Relaxed structures: amorphous SiO2/HfO2 with an oxide layer of 75% Ta and 25% Rb

Each slab has the added oxide between SiO2 below and HfO2 above. Learned potentials melted, quenched and relaxed it. DFT then relaxed only its middle, for up to 12 steps.

A slab (Hf24O112Rb2Si24Ta6), relaxed in r2SCAN:
168
Lattice="10.5 0 0 0 10.5 0 0 0 30" pbc="T T F"
O 4.05 3.231 5.374
O 6.595 4.036 5.447
O 1.349 4.02 5.627
O 7.47 6.649 5.637
O 6.12 1.372 5.784
O 5.039 7.69 5.792
O 3.249 5.728 5.857
Si 5.555 2.891 5.959
O 9.084 4.483 6.045
O 6.96 9.418 5.994
Si 2.902 4.169 6.107
Si 7.578 5.099 6.211
Si 6.583 7.89 6.274
O 8.576 0.774 6.465
Si 0.034 3.964 6.611
Si 3.808 7.034 6.621
Si 7.029 0.372 6.72
O 2.605 8.134 6.731
O 0.008 2.388 6.999
O 0.534 10.145 6.963
Si 9.966 0.881 7.276
O 5.448 2.96 7.565
Si 1.488 8.949 7.617
O 2.979 3.756 7.698
O 6.995 5.216 7.746
O 0.316 5.029 7.803
O 6.71 7.757 7.898
O 4.504 6.445 7.995
O 0.514 7.755 8.173
O 6.599 0.377 8.344
Si 4.164 3.02 8.522
Si 6.077 6.374 8.465
O 2.411 9.719 8.702
O 9.461 0.794 8.805
Si 0.559 6.25 8.813
O 3.743 1.508 8.931
O 2.02 6.184 9.505
Si 2.586 0.552 9.646
Rb 7.639 3.389 9.745
Si 7.205 10.242 9.783
O 1.138 1.195 9.92
O 4.655 3.767 9.888
O 9.913 6.135 9.935
O 6 5.99 10.014
O 8.311 8.987 9.953
Si 9.973 1.024 10.379
O 5.952 9.446 10.543
O 7.926 0.912 10.613
Si 4.989 5.011 10.864
Si 2.438 6.606 11.016
O 3.271 0.162 11.063
O 9.876 2.522 11.094
O 2.973 8.103 11.165
O 3.64 5.638 11.419
O 10.09 10.228 11.411
Si 10.09 6.279 11.548
Si 8.901 9.118 11.492
O 1.161 6.32 11.956
O 9.45 7.673 12.012
O 9.431 4.943 12.137
Si 6.185 8.833 12.056
Si 3.322 9.413 12.063
O 5.807 4.684 12.221
O 6.387 7.23 12.373
Si 9.629 3.351 12.462
O 7.641 9.411 12.525
O 4.787 9.247 12.787
O 8.177 2.96 13.098
O 2.241 9.545 13.237
Si 6.126 5.907 13.292
O 0.328 3.15 13.508
O 7.29 5.327 14.242
O 4.843 6.368 14.213
O 10.19 9.272 14.846
O 1.468 1.052 14.927
Ta 7.63 3.37 14.866
Ta 1.396 9.584 14.945
O 2.071 7.632 15.147
O 7.561 1.436 15.21
Ta 0.877 2.775 15.347
O 9.273 3.648 15.616
O 2.424 3.756 15.574
Ta 3.777 7.11 15.601
O 5.829 3.665 15.721
O 5.201 0.422 15.813
Rb 8.569 7.436 15.773
Si 6.737 0.63 16.337
O 4.407 8.607 16.407
Hf 4.173 3.772 16.8
O 3.784 5.776 16.869
O 2.059 9.714 16.857
Ta 3.848 0.034 17.108
O 0.59 2.307 17.133
O 7.255 9.761 17.05
O 3.541 1.9 17.158
O 6.595 1.827 17.486
O 5.055 10.308 18.548
O 2.861 3.998 18.74
O 5.505 4.04 18.677
O 0.307 7.427 18.771
O 8.048 7.362 18.81
O 0.211 0.33 18.864
Hf 1.36 2.184 18.933
O 8.019 3.993 18.937
O 0.374 4.123 18.941
O 5.588 7.399 18.861
O 2.717 0.401 18.962
O 2.797 7.495 18.998
Hf 6.811 9.118 19.009
Ta 6.914 2.392 19.218
Hf 1.443 9.166 19.169
O 7.731 0.582 19.303
Hf 6.723 5.743 19.295
Hf 1.513 5.774 19.277
O 5.354 2.104 20.309
Hf 4.128 0.357 20.434
Hf 9.425 0.416 20.42
Hf 4.089 3.913 20.353
Hf 9.502 4.01 20.43
Hf 4.228 7.495 20.407
Hf 9.417 7.465 20.366
O 0.034 2.203 20.513
O 5.309 5.654 20.689
O 0.104 5.792 20.75
O 0.088 9.149 20.689
O 5.38 9.215 20.671
O 2.843 2.24 20.819
O 2.799 5.623 20.845
O 8.073 9.111 20.769
O 8.054 2.377 20.892
O 8.044 5.728 20.852
O 2.79 9.227 20.861
O 3.961 0.462 22.534
O 9.209 0.463 22.528
O 3.958 3.958 22.535
O 9.207 3.959 22.53
O 3.955 7.456 22.529
O 9.205 7.458 22.523
O 1.431 0.461 22.728
O 6.678 0.457 22.725
O 1.428 3.959 22.729
O 6.677 3.957 22.728
O 1.424 7.459 22.718
O 6.675 7.458 22.717
Hf 2.544 2.211 23.019
Hf 7.793 2.208 23.012
Hf 2.541 5.711 23.013
Hf 7.791 5.708 23.007
Hf 2.542 9.208 23.01
Hf 7.791 9.208 23.005
Hf 5.206 0.455 24.119
Hf 10.455 0.458 24.116
Hf 5.205 3.957 24.12
Hf 10.453 3.959 24.118
Hf 5.205 7.456 24.113
Hf 10.453 7.458 24.11
O 1.098 2.209 24.543
O 3.907 2.211 24.499
O 6.35 2.205 24.539
O 9.156 2.211 24.49
O 1.097 5.711 24.537
O 3.906 5.711 24.49
O 6.349 5.709 24.534
O 9.154 5.714 24.486
O 1.099 9.206 24.535
O 3.908 9.207 24.485
O 6.351 9.204 24.535
O 9.157 9.209 24.48

A slab (Hf24O112Rb2Si24Ta6), relaxed in r2SCAN:
168
Lattice="10.5 0 0 0 10.5 0 0 0 29" pbc="T T F"
O 5.556 5.339 5.162
O 2.915 6.08 5.189
O 3.831 10.454 5.202
O 4.749 7.971 5.283
O 6.627 9.704 5.305
O 1.243 9.675 5.436
O 7.293 3.114 5.714
Si 4.431 6.442 5.668
O 9.223 9.119 5.704
Si 5.069 9.499 5.741
O 1.045 4.351 5.823
O 0.517 7.113 5.821
Si 2.395 0.167 6
O 1.891 1.73 6.054
O 9.864 2.401 6.126
Si 1.555 5.878 6.078
Si 6.113 4.17 6.16
Si 0.204 8.68 6.213
Si 7.862 9.688 6.382
Si 0.844 2.901 6.559
O 4.822 3.277 6.633
Si 8.362 2.306 6.692
O 8.015 0.734 6.871
O 4.457 6.346 7.282
O 5.171 9.845 7.34
O 6.718 4.893 7.499
O 2.683 10.059 7.486
O 7.599 8.615 7.597
O 1.917 5.953 7.66
O 0.293 8.938 7.82
Si 4.509 2.993 8.212
O 8.348 3.036 8.162
O 0.941 3.118 8.172
Si 3.371 5.82 8.344
Si 4.021 10.445 8.322
O 3.85 1.557 8.411
Si 7.117 3.914 8.743
O 3.652 4.265 8.762
O 5.894 2.897 9.033
Si 7.536 8.352 9.177
Si 10.418 8.677 9.384
O 3.535 6.821 9.59
O 9.026 7.877 9.569
Si 0.935 3.271 9.799
O 6.567 7.199 9.767
O 4.11 9.824 9.76
O 7.104 9.716 9.894
O 10.221 10.191 9.947
O 7.298 4.746 10.112
O 1.005 4.878 10.073
O 10.08 2.473 10.181
O 0.908 7.651 10.203
Si 9.832 1.012 10.841
O 2.034 2.564 10.817
Si 6.682 6.035 10.896
Si 0.993 6.212 11.007
O 8.25 1.086 11.191
Si 3.828 6.895 11.17
Si 4.234 9.979 11.349
Si 7.225 10.337 11.385
O 5.136 5.959 11.488
O 5.655 0.122 11.791
O 2.437 6.321 11.835
O 4.077 8.393 11.796
O 3.023 0.373 11.935
O 10.273 5.961 12.012
O 0.389 0.894 12.069
Si 1.88 1.568 12.144
O 7.664 6.282 12.15
O 7.933 9.392 12.465
Si 8.954 5.607 12.883
O 8.607 4.017 13.105
O 2.015 2.18 13.608
O 7.885 1.153 14.07
Rb 2.602 9.167 14.139
Ta 8.369 9.825 14.347
O 9.246 6.151 14.359
O 10.14 9.169 14.361
Rb 3.703 5.331 14.516
Ta 8.282 2.961 14.659
O 6.387 3.095 15.048
O 7.003 8.754 14.982
O 10.041 2.349 15.062
O 0.945 4.477 15.414
O 4.798 0.162 15.479
O 1.075 7.353 15.541
Ta 1.408 2.303 15.592
O 3.323 2.896 15.738
O 1.186 0.433 15.904
Ta 10.421 5.947 15.862
Hf 5.119 1.989 16.115
O 4.153 7.644 16.084
O 8.952 10.389 16.187
O 8.555 4.085 16.252
Hf 5.493 9.031 16.306
Ta 0.134 9.138 16.312
O 9.302 7.628 16.517
O 6.666 1.486 17.46
O 1.449 2.722 17.538
O 1.619 8.799 17.548
O 9.95 5.577 17.842
O 7.097 9.088 17.814
O 2.022 5.729 17.867
O 4.381 2.408 17.972
O 4.511 5.593 17.951
O 9.312 2.273 18.118
O 7.417 5.777 18.081
Hf 3.282 7.421 18.057
O 4.473 9.163 18.073
Hf 8.348 0.451 18.185
Ta 8.552 4.096 18.224
O 9.778 9.348 18.189
Hf 3.127 3.985 18.291
Hf 8.427 7.52 18.395
O 6.999 3.702 19.279
O 1.724 0.582 19.428
Hf 0.558 2.157 19.425
Hf 5.684 1.999 19.46
Hf 5.822 5.687 19.475
Hf 0.747 5.789 19.527
Hf 0.828 9.354 19.535
Hf 5.783 9.233 19.571
O 7.053 0.398 19.729
O 1.84 7.534 19.701
O 1.751 3.933 19.77
O 6.953 7.495 19.811
O 9.725 0.525 19.946
O 9.669 4.133 19.859
O 9.751 7.341 19.908
O 4.458 7.352 19.871
O 4.547 0.436 20.031
O 4.485 3.968 19.956
O 0.379 2.205 21.607
O 5.629 2.205 21.605
O 0.38 5.705 21.609
O 5.63 5.707 21.606
O 0.383 9.2 21.611
O 5.631 9.203 21.607
O 3.102 2.213 21.8
O 8.352 2.204 21.799
O 3.101 5.715 21.802
O 8.353 5.708 21.802
O 3.102 9.21 21.802
O 8.354 9.204 21.802
Hf 4.218 0.461 22.088
Hf 9.468 0.455 22.089
Hf 4.217 3.964 22.088
Hf 9.467 3.956 22.089
Hf 4.22 7.462 22.091
Hf 9.471 7.456 22.094
Hf 1.632 2.211 23.19
Hf 6.88 2.204 23.189
Hf 1.632 5.712 23.194
Hf 6.882 5.705 23.191
Hf 1.635 9.209 23.195
Hf 6.883 9.204 23.191
O 0.337 0.461 23.564
O 2.778 0.463 23.613
O 5.585 0.459 23.563
O 8.027 0.455 23.613
O 0.336 3.961 23.564
O 2.778 3.963 23.614
O 5.586 3.959 23.563
O 8.027 3.953 23.612
O 0.341 7.456 23.57
O 2.784 7.463 23.621
O 5.59 7.457 23.565
O 8.032 7.457 23.619

A slab (Hf24O112Rb2Si24Ta6), relaxed in r2SCAN:
168
Lattice="10.5 0 0 0 10.5 0 0 0 29" pbc="T T F"
O 7.792 6.409 5.046
O 9.318 0.576 5.159
O 4.4 3.028 5.236
O 6.5 4.325 5.199
O 5.131 6.697 5.154
O 0.735 9.336 5.183
O 9.634 3.344 5.329
O 1.735 3.892 5.421
O 2.828 7.731 5.443
O 7.236 1.981 5.484
O 10.344 5.91 5.537
Si 6.416 5.857 5.62
Si 8.843 1.992 5.819
Si 5.953 2.95 5.8
O 9.013 8.357 5.799
Si 0.259 4.372 5.94
Si 9.833 9.723 5.895
Si 9.035 6.769 6.001
Si 2.049 9.017 6.04
Si 3.193 3.701 6.149
O 2.794 10.474 6.148
Si 3.943 6.858 6.256
O 3.531 5.275 6.63
O 6.294 5.914 7.249
O 3.059 2.506 7.271
O 9.304 1.963 7.388
O 5.747 2.725 7.389
Si 2.815 0.906 7.501
O 4.352 7.884 7.492
O 1.593 8.544 7.523
O 9.842 10.011 7.495
O 0.318 4.396 7.567
O 8.743 6.346 7.574
Si 10.226 0.905 8.222
O 1.346 0.961 8.192
O 3.918 0.04 8.386
Si 7.461 5.685 8.352
O 7.516 4.09 8.669
Si 4.406 9.008 8.669
O 1.669 6.35 8.849
Si 6.233 3.063 8.867
Si 1.076 4.852 8.95
Si 1.849 7.933 8.986
O 5.921 9.335 9.186
O 2.307 3.89 9.311
O 6.626 1.609 9.464
O 5.029 3.729 9.714
O 6.949 6.382 9.729
O 3.278 8.367 9.655
O 9.866 1.022 9.826
O 0.692 8.626 9.834
Si 6.382 0.133 10.092
O 10.494 4.848 10.182
Si 3.506 3.584 10.392
O 3.355 1.928 10.64
O 8.773 7.901 10.562
O 7.789 10.288 10.757
Si 7.681 6.851 11.085
Si 10.256 8.299 11.07
O 5.269 0.215 11.244
Si 9.204 0.408 11.186
Si 10.146 5.503 11.621
Si 3.911 0.9 11.741
O 3.348 4.342 11.736
O 8.512 5.604 11.736
O 0.294 6.986 11.834
O 10.103 9.702 11.844
O 2.81 10.247 12.192
O 6.692 7.411 12.266
O 9.09 1.382 12.489
Rb 1.292 2.289 12.603
O 0.17 4.624 12.844
Rb 5.593 4.119 13.043
O 4.11 1.458 13.262
O 7.332 9.999 13.459
Ta 6.497 8.294 13.964
Ta 3.289 10.256 14.078
O 4.965 9.457 14.223
Ta 8.482 0.697 14.271
O 2.224 8.657 14.347
Si 0.349 4.928 14.442
O 7.734 2.344 14.746
O 0.569 6.505 14.692
O 1.64 4.008 14.867
O 5.33 7.046 14.927
O 7.98 7.991 15.023
O 9.471 4.488 15.116
O 9.951 10.323 15.088
O 2.273 0.742 15.313
O 4.364 4.415 15.556
Ta 1.634 7.643 15.811
O 7.705 0.087 16.118
Hf 7.92 3.849 16.09
O 2.821 6.305 16.147
O 6.726 5.4 16.425
Ta 4.962 5.994 16.439
Ta 2.687 4.019 16.524
Hf 8.977 9.003 16.559
O 2.329 9.086 17.036
O 5.021 9.899 16.963
O 0.074 7.641 17.105
Hf 1.546 0.537 17.223
O 2.956 2.315 17.328
O 1.071 4.518 17.297
O 6.53 2.653 17.418
Hf 6.473 0.648 17.63
O 8.834 3.814 17.766
O 7.57 8.379 17.757
O 4.418 7.248 17.912
O 3.809 4.825 18.031
O 10.318 10.07 17.999
O 0.33 2.003 18.219
Hf 4.038 9.329 18.527
O 2.584 0.337 18.934
O 7.98 0.792 18.93
Hf 0.242 4.084 19.014
O 6.69 5.462 19.131
O 5.083 0.53 19.185
Hf 7.27 3.579 19.158
O 9.563 5.793 19.249
Hf 0.272 7.31 19.243
Hf 3.705 2.076 19.362
Hf 7.302 7.312 19.392
Hf 9.803 0.913 19.473
O 1.613 5.703 19.483
Hf 3.477 6.302 19.494
O 2.341 8.079 19.697
O 2.036 3.116 19.931
O 5.411 3.111 19.901
O 5.536 8.25 19.878
O 9.115 8.319 19.933
O 9.133 2.967 19.985
O 0.289 1.74 21.53
O 3.787 1.741 21.53
O 7.288 1.742 21.532
O 0.289 6.992 21.522
O 3.79 6.993 21.522
O 7.291 6.993 21.523
O 0.29 4.267 21.72
O 3.786 4.267 21.717
O 7.288 4.269 21.719
O 0.289 9.519 21.72
O 3.794 9.52 21.719
O 7.293 9.521 21.716
Hf 2.038 3.15 22.012
Hf 5.537 3.153 22.009
Hf 9.038 3.152 22.011
Hf 2.042 8.404 22.002
Hf 5.543 8.404 22.003
Hf 9.04 8.404 22.005
Hf 0.29 0.487 23.113
Hf 3.792 0.487 23.113
Hf 7.291 0.488 23.113
Hf 0.291 5.74 23.107
Hf 3.788 5.74 23.105
Hf 7.289 5.74 23.107
O 2.037 1.78 23.488
O 5.535 1.785 23.486
O 9.041 1.783 23.486
O 2.04 4.59 23.537
O 5.537 4.595 23.531
O 9.038 4.593 23.534
O 2.038 7.033 23.475
O 5.54 7.035 23.477
O 9.042 7.033 23.479
O 2.042 9.838 23.532
O 5.544 9.841 23.535
O 9.038 9.839 23.538

A slab (Hf24O112Rb2Si24Ta6), relaxed in r2SCAN:
168
Lattice="10.5 0 0 0 10.5 0 0 0 30" pbc="T T F"
O 3.676 7.601 5.395
O 3.082 10.198 5.529
O 5.307 5.463 5.61
O 2.122 2.226 5.692
O 2.661 4.949 5.685
O 0.123 4.007 5.887
O 5.762 9.239 5.902
Si 3.829 6.07 5.992
O 0.396 0.261 6.12
O 7.866 4.524 6.144
O 7.292 7.121 6.135
Si 4.127 9.036 6.074
O 8.884 2.026 6.245
Si 1.704 3.715 6.248
O 8.358 9.813 6.199
Si 1.979 0.696 6.268
Si 6.698 5.622 6.491
Si 9.169 3.607 6.569
Si 7.172 8.71 6.568
Si 9.377 0.523 6.697
O 3.804 6.419 7.575
O 4.008 9.13 7.691
O 2.336 0.606 7.862
O 1.901 3.538 7.851
O 6.119 5.39 8.043
O 9.402 3.874 8.154
O 7.287 8.563 8.202
O 9.405 0.626 8.324
O 8.967 6.445 8.438
Si 3.455 10.267 8.686
Si 4.685 5.792 8.766
Si 9.754 5.168 9.059
O 0.86 5.498 9.111
Si 8.414 7.812 9.112
O 4.608 0.813 9.209
Si 1.993 4.33 9.25
O 3.574 4.738 9.409
O 9.659 8.802 9.378
Si 9.585 10.372 9.731
O 2.837 9.433 9.93
O 5.042 6.763 9.994
O 1.442 3.443 10.508
O 0.385 0.288 10.59
O 9.4 5.086 10.574
O 7.856 7.359 10.562
O 8.333 0.191 10.706
Si 4.758 1.262 10.81
O 6.266 1.625 11.108
O 8.512 2.797 11.206
O 3.979 2.607 11.304
Si 3.225 9.316 11.496
Si 7.762 1.428 11.572
Si 4.822 6.719 11.603
O 4.344 10.469 11.72
Si 8.94 4.219 11.814
O 3.643 7.808 11.938
Si 1.176 3.291 12.113
O 4.49 5.209 12.056
Si 7.67 6.807 12.081
Si 0.751 0.242 12.171
O 7.746 5.161 12.353
O 6.125 7.219 12.378
O 1.929 9.651 12.406
O 1.216 1.735 12.545
Si 3.965 3.74 12.498
O 10.299 3.965 12.672
O 2.393 4.037 12.868
O 8.723 7.441 13.101
O 10.061 10.251 13.132
O 7.924 1.253 13.171
O 4.676 3.184 13.821
Si 8.792 0.193 14.05
Rb 1.675 7.013 14.306
O 7.783 9.481 14.382
O 6.751 6.716 15.016
Ta 8.412 7.725 15.046
O 9.573 6.161 15.255
O 9.329 0.827 15.455
O 3.751 0.996 15.665
Ta 4.2 3.055 15.74
O 9.738 8.831 15.932
O 5.002 4.911 16.077
O 2.589 3.391 16.443
Rb 6.513 0.211 16.466
O 0.135 3.627 16.507
Ta 6.473 5.884 16.703
O 1.519 9.203 16.727
Ta 9.971 5.277 16.887
Ta 10.269 10.424 16.914
O 1.274 1.097 16.972
O 7.962 4.806 16.952
O 1.137 6.221 16.958
O 7.744 7.655 16.988
Ta 3.09 10.373 17.028
O 5.286 2.587 17.108
O 4.406 9.057 17.092
Hf 1.332 2.852 18.068
O 9.364 1.105 18.222
O 3.442 1.16 18.444
Hf 1.278 7.633 18.375
O 5.976 6.583 18.452
O 9.74 6.563 18.521
O 3.098 6.736 18.639
O 10.055 9.217 18.632
O 10.027 3.946 18.836
O 6.576 1.516 18.927
O 2.925 3.824 18.972
O 6.479 4.019 19.018
Hf 8.22 8.076 18.989
O 6.464 9.164 18.972
O 2.716 9.262 18.959
Hf 4.569 8.133 19.087
Hf 4.796 2.769 19.156
Hf 8.181 2.8 19.226
O 1.143 1.459 19.757
O 1.138 6.724 20.212
Hf 10.01 0.224 20.291
Hf 2.832 0.275 20.346
Hf 2.899 5.441 20.301
Hf 6.446 0.178 20.377
Hf 10.013 5.408 20.363
Hf 6.327 5.532 20.369
O 8.039 6.692 20.38
O 4.661 1.426 20.637
O 4.674 6.72 20.615
O 8.39 1.492 20.672
O 4.638 9.44 20.737
O 8.309 9.43 20.682
O 4.671 4.184 20.796
O 8.262 4.178 20.8
O 1.17 4.315 20.888
O 1.141 9.654 20.915
O 2.94 0.125 22.469
O 6.44 0.128 22.464
O 9.931 0.127 22.466
O 2.942 5.377 22.474
O 6.444 5.38 22.475
O 9.933 5.378 22.477
O 2.944 2.848 22.662
O 6.441 2.851 22.668
O 9.939 2.852 22.665
O 2.943 8.098 22.665
O 6.446 8.098 22.668
O 9.942 8.098 22.665
Hf 4.695 9.212 22.949
Hf 8.192 9.214 22.949
Hf 1.192 3.965 22.954
Hf 4.693 3.964 22.956
Hf 8.19 3.968 22.959
Hf 1.191 9.213 22.951
Hf 2.942 1.375 24.052
Hf 6.44 1.374 24.052
Hf 9.938 1.377 24.051
Hf 2.943 6.628 24.057
Hf 6.444 6.627 24.062
Hf 9.941 6.628 24.061
O 1.184 0.08 24.422
O 4.694 0.078 24.422
O 8.187 0.081 24.423
O 1.193 5.331 24.429
O 4.692 5.33 24.431
O 8.189 5.331 24.439
O 1.193 2.521 24.474
O 4.689 2.52 24.481
O 8.19 2.523 24.482
O 1.193 7.774 24.48
O 4.693 7.772 24.479
O 8.195 7.776 24.484

A slab (Hf24O112Rb2Si24Ta6), relaxed in r2SCAN:
168
Lattice="10.5 0 0 0 10.5 0 0 0 30" pbc="T T F"
O 2.317 4.683 5.299
O 4.77 3.497 5.492
O 10.159 4.002 5.461
O 4.715 6.122 5.57
O 7.372 3.883 5.851
Si 3.841 4.795 5.891
O 1.594 2.268 6.073
Si 1.159 3.825 6.087
O 6.919 7.622 6.103
O 6.469 1.469 6.325
O 2.811 0.039 6.445
Si 6.066 3.047 6.375
Si 8.874 3.632 6.413
O 8.157 9.908 6.446
Si 5.41 7.195 6.58
O 4.389 8.449 6.647
O 8.982 2.022 6.706
O 9.612 7.793 6.86
Si 7.846 0.887 7.002
Si 8.081 8.376 6.987
Si 2.26 1.358 7.221
Si 3.17 9.232 7.338
O 3.602 4.779 7.49
O 1.856 8.238 7.505
O 1.033 4.197 7.674
O 8.996 4.578 7.736
O 5.712 3.369 7.947
O 3.384 2.216 8.034
Si 0.318 7.854 7.981
O 5.585 6.609 8.095
O 1.217 0.791 8.324
Si 4.162 3.597 8.433
O 7.567 8.204 8.546
O 7.768 0.681 8.588
Si 10.361 4.846 8.588
O 3.718 9.927 8.715
O 0.245 6.421 8.754
O 10.392 9.069 8.957
Si 6.535 7.169 9.313
Si 0.556 10.427 9.461
O 0.105 4.021 9.936
Si 8.323 1.245 9.974
O 8.307 2.86 9.979
O 3.744 3.854 9.979
O 7.133 5.807 9.97
O 9.915 0.791 10.201
Si 3.39 10.356 10.301
O 3.897 1.376 10.531
O 1.746 10.148 10.521
O 5.903 7.958 10.603
Si 9.416 3.615 10.933
Si 3.23 2.762 11.096
O 7.501 0.573 11.158
O 1.679 2.286 11.324
O 9.049 5.061 11.532
Si 7.484 5.425 11.516
O 3.921 9.642 11.675
O 9.602 2.572 12.12
O 6.766 4.079 12.08
Si 6.199 7.88 12.242
O 7.313 6.715 12.433
Ta 0.505 1.225 12.462
O 3.666 3.414 12.521
Si 7.898 0.022 12.645
O 9.543 10.391 12.739
O 6.982 9.197 12.801
O 4.93 7.358 13.095
Si 3.605 10.267 13.187
O 1.978 0.089 13.26
O 4.361 1.178 13.397
O 7.456 1.168 13.691
Ta 7.121 3.052 13.679
Si 4.061 2.68 13.929
O 0.639 2.178 14.001
O 4.236 9.363 14.332
Rb 0.274 7.462 14.398
O 5.442 3.3 14.516
O 8.302 3.865 14.629
Si 4.344 7.742 14.609
O 2.999 2.715 15.139
O 2.884 7.336 15.177
Ta 1.304 1.331 15.64
O 5.228 7.12 15.8
O 10.119 0.687 15.98
O 8.941 6.298 16.118
O 2.498 10.447 16.1
O 2.392 5.109 16.552
O 7.754 8.982 16.682
O 1.455 2.4 17.083
Rb 9.5 3.835 17.086
Hf 3.656 6.656 17.079
Ta 3.223 3.584 17.187
O 7.562 1.621 17.348
O 4.398 1.788 17.316
O 10.241 8.734 17.278
Hf 8.742 0.06 17.361
Ta 8.711 7.488 17.396
O 4.7 4.765 17.494
O 4.645 9.038 17.544
Ta 3.643 0.071 17.643
O 2.244 7.345 18.671
O 2.186 10.219 18.831
O 2.528 3.709 18.903
O 4.766 6.833 18.914
O 9.874 6.928 18.934
O 7.339 7.159 18.89
Hf 6.356 1.813 18.974
O 7.409 3.702 19.02
O 7.187 10.194 19.022
O 9.789 10.484 19.129
Hf 0.587 8.598 19.182
Hf 5.78 8.621 19.346
O 4.689 0.32 19.459
Hf 5.656 4.926 19.521
O 5.032 3.075 19.657
O 10.225 2.864 19.963
Hf 1.497 3.47 20.522
Hf 3.192 6.838 20.564
Hf 8.598 6.848 20.637
Hf 8.446 10.22 20.637
Hf 8.547 3.63 20.669
O 4.34 8.625 20.741
Hf 3.098 10.348 20.703
O 9.692 8.598 20.804
O 7.461 1.653 20.852
O 9.641 5.239 20.947
O 4.428 5.399 20.947
O 1.81 8.765 21.018
O 2.028 1.601 21.111
O 7.094 5.292 21.053
O 1.779 5.369 21.121
O 7.086 8.682 21.074
O 3.051 10.468 22.748
O 3.049 3.469 22.753
O 8.3 3.466 22.756
O 3.045 6.977 22.751
O 8.297 6.966 22.755
O 8.302 10.461 22.756
O 0.524 3.47 22.945
O 0.52 6.97 22.944
O 5.772 6.968 22.947
O 0.525 10.469 22.944
O 5.777 10.467 22.949
O 5.776 3.468 22.95
Hf 1.642 1.719 23.234
Hf 6.892 1.717 23.242
Hf 1.638 5.221 23.235
Hf 6.888 5.22 23.241
Hf 1.641 8.719 23.233
Hf 6.89 8.717 23.24
Hf 4.304 3.467 24.337
Hf 9.556 3.466 24.337
Hf 4.301 6.969 24.335
Hf 9.554 6.968 24.337
Hf 4.304 10.466 24.334
Hf 9.559 10.465 24.336
O 3.013 1.72 24.706
O 8.265 1.719 24.712
O 3.009 5.223 24.706
O 8.263 5.22 24.71
O 3.012 8.724 24.706
O 8.263 8.717 24.713
O 0.205 1.716 24.757
O 5.453 1.717 24.763
O 0.203 5.218 24.76
O 5.45 5.218 24.763
O 0.205 8.718 24.76
O 5.452 8.716 24.762
